Relaxed structures from a DFT study of a free-standing (110) film of 8 cation layers cut from monoclinic (P21/c) ZrO2; with 3 HF taken up on each face per 39 Å² cell

They can include metastable forms, forms that only their symmetry keeps from distorting, and reference structures, such as a clean host or a free molecule. Many lattices were held, and may come from another functional. Learned potentials proposed many of the starting structures, and made any amorphous part.

A film (6 F, 6 H, 32 O and 16 Zr atoms), relaxed in r2SCAN+rVV10:
60
Lattice="5.2913 0 0 -0.8144 7.2829 0 0 0 30.4" pbc="T T F"
H 3.428 5.471 7.012
F 3.853 7.188 7.159
F 0.64 4.29 7.312
H 2.231 4.483 7.323
O 3.222 4.557 7.3
H 2.637 1.993 7.75
O 3.182 2.102 8.54
Zr 4.687 3.811 8.804
F 1.84 6.605 8.774
O 0.472 1.996 8.859
Zr 4.598 0.346 9.079
O 4.564 5.792 9.464
O 1.143 4.129 10.043
Zr 1.929 2.254 10.398
O 3.765 3.356 10.679
Zr 1.065 6.061 10.658
O 3.324 0.494 10.834
O 0.689 0.533 10.879
O -0.258 5.52 12.312
O 2.383 5.603 12.258
O 1.891 2.731 12.393
Zr 4.607 0.039 12.518
Zr 3.729 3.842 12.677
O 4.547 2.007 13.086
O 1.128 0.309 13.691
Zr 1.149 5.739 14.059
Zr 1.085 2.289 14.25
O -0.144 4.073 14.445
O 2.963 6.892 14.361
O 2.506 4.008 14.499
O 2.377 1.839 15.901
O 5.028 1.774 15.955
O 1.106 6.238 16.04
Zr 3.798 3.558 16.15
Zr 3.735 0.108 16.342
O 3.756 5.538 16.71
O 0.337 3.839 17.314
Zr 1.156 2.005 17.724
Zr 0.277 5.808 17.883
O 2.993 3.115 18.008
O 2.501 0.243 18.142
O 5.143 0.327 18.088
O 4.194 5.312 19.522
O 1.56 5.352 19.567
O 1.119 2.49 19.721
Zr 3.004 7.068 19.742
Zr 2.956 3.591 20.003
O 3.742 1.716 20.358
O 0.321 0.053 20.937
Zr 0.287 5.499 21.322
O 4.413 3.85 21.542
Zr 0.198 2.034 21.597
F 2.232 6.523 21.626
O 1.703 3.742 21.861
H 2.247 3.853 22.652
O 1.662 1.288 23.1
H 2.652 1.363 23.078
F 4.243 1.555 23.088
F 0.224 5.941 23.243
H 1.457 0.373 23.388

A film (6 F, 6 H, 32 O and 16 Zr atoms), relaxed in r2SCAN+rVV10:
60
Lattice="5.2913 0 0 -0.8144 7.2829 0 0 0 30.5" pbc="T T F"
H 3.424 5.454 6.976
F 3.848 7.171 7.121
F 0.636 4.273 7.273
H 2.228 4.465 7.286
O 3.218 4.539 7.264
H 2.637 1.975 7.71
O 3.18 2.085 8.501
F 1.837 6.589 8.737
O 0.471 1.979 8.82
Zr 4.685 3.793 8.766
Zr 4.597 0.33 9.042
O 4.562 5.775 9.426
O 1.141 4.112 10.004
Zr 1.928 2.237 10.359
O 3.763 3.338 10.642
Zr 1.063 6.044 10.621
O 0.688 0.517 10.842
O 3.322 0.477 10.797
O 2.38 5.587 12.223
O -0.261 5.503 12.276
O 1.889 2.715 12.354
Zr 4.604 0.02 12.482
Zr 3.727 3.826 12.64
O 4.546 1.99 13.049
O 1.126 0.291 13.655
Zr 1.148 5.723 14.026
Zr 1.084 2.274 14.209
O 2.963 6.873 14.327
O -0.145 4.056 14.41
O 2.505 3.991 14.463
O 2.377 1.82 15.861
O 5.028 1.754 15.919
O 1.104 6.215 16.011
Zr 3.797 3.541 16.119
Zr 3.734 0.084 16.311
O 3.752 5.517 16.685
O 0.333 3.82 17.284
Zr 1.155 1.98 17.668
Zr 0.278 5.791 17.861
O 2.99 3.093 17.971
O 2.495 0.234 18.102
O 5.135 0.306 18.055
O 1.561 5.346 19.525
O 4.194 5.283 19.518
O 1.118 2.473 19.675
Zr 2.985 7.054 19.716
Zr 2.963 3.579 19.971
O 3.711 1.69 20.346
O 0.311 0.043 20.858
Zr 0.253 5.493 21.321
Zr 0.261 2.025 21.502
O 4.412 3.784 21.533
F 2.178 6.533 21.616
O 1.702 3.819 21.785
H 2.247 3.823 22.581
F 1.623 1.458 22.861
H 3.279 1.18 23.08
O 4.255 1.262 23.192
F -0.083 5.904 23.195
H 4.594 0.416 23.524

A film (6 F, 6 H, 32 O and 16 Zr atoms), relaxed in r2SCAN+rVV10:
60
Lattice="5.2913 0 0 -0.8144 7.2829 0 0 0 30.7" pbc="T T F"
H 0.293 5.408 6.99
O 0.631 4.563 7.324
F 4.157 7.206 7.32
H 1.607 4.645 7.436
F 3.263 4.369 7.656
H 2.639 2.004 7.934
O 3.185 2.007 8.73
F 1.894 6.577 8.901
O 0.475 2.043 8.982
Zr 4.625 3.801 9.014
Zr 4.634 0.334 9.193
O 4.575 5.784 9.658
O 1.175 4.137 10.171
Zr 1.924 2.248 10.544
O 3.768 3.355 10.841
Zr 1.088 6.057 10.802
O 0.692 0.545 10.999
O 3.325 0.481 10.991
O 2.391 5.594 12.415
O 1.896 2.735 12.543
O -0.249 5.522 12.462
Zr 4.607 0.037 12.656
Zr 3.73 3.849 12.848
O 4.552 2.009 13.231
O 1.134 0.312 13.831
Zr 1.151 5.745 14.209
Zr 1.087 2.289 14.392
O 2.967 6.895 14.508
O -0.144 4.075 14.597
O 2.508 4.01 14.655
O 2.379 1.839 16.047
O 5.031 1.774 16.105
O 1.106 6.237 16.194
Zr 3.8 3.56 16.309
Zr 3.737 0.104 16.493
O 3.753 5.537 16.871
O 0.335 3.84 17.471
Zr 1.157 2 17.855
Zr 0.28 5.811 18.047
O 5.137 0.327 18.24
O 2.991 3.114 18.158
O 2.497 0.255 18.287
O 4.196 5.304 19.703
O 1.563 5.367 19.711
O 1.12 2.494 19.861
Zr 2.986 7.075 19.901
Zr 2.964 3.6 20.158
O 3.713 1.711 20.531
O 0.313 0.065 21.044
Zr 0.255 5.515 21.507
Zr 0.262 2.047 21.688
O 4.413 3.806 21.72
F 2.18 6.554 21.801
O 1.702 3.841 21.972
H 2.248 3.845 22.769
F 1.626 1.478 23.044
H 3.281 1.201 23.265
O 4.257 1.283 23.378
F -0.083 5.926 23.381
H 4.595 0.438 23.71
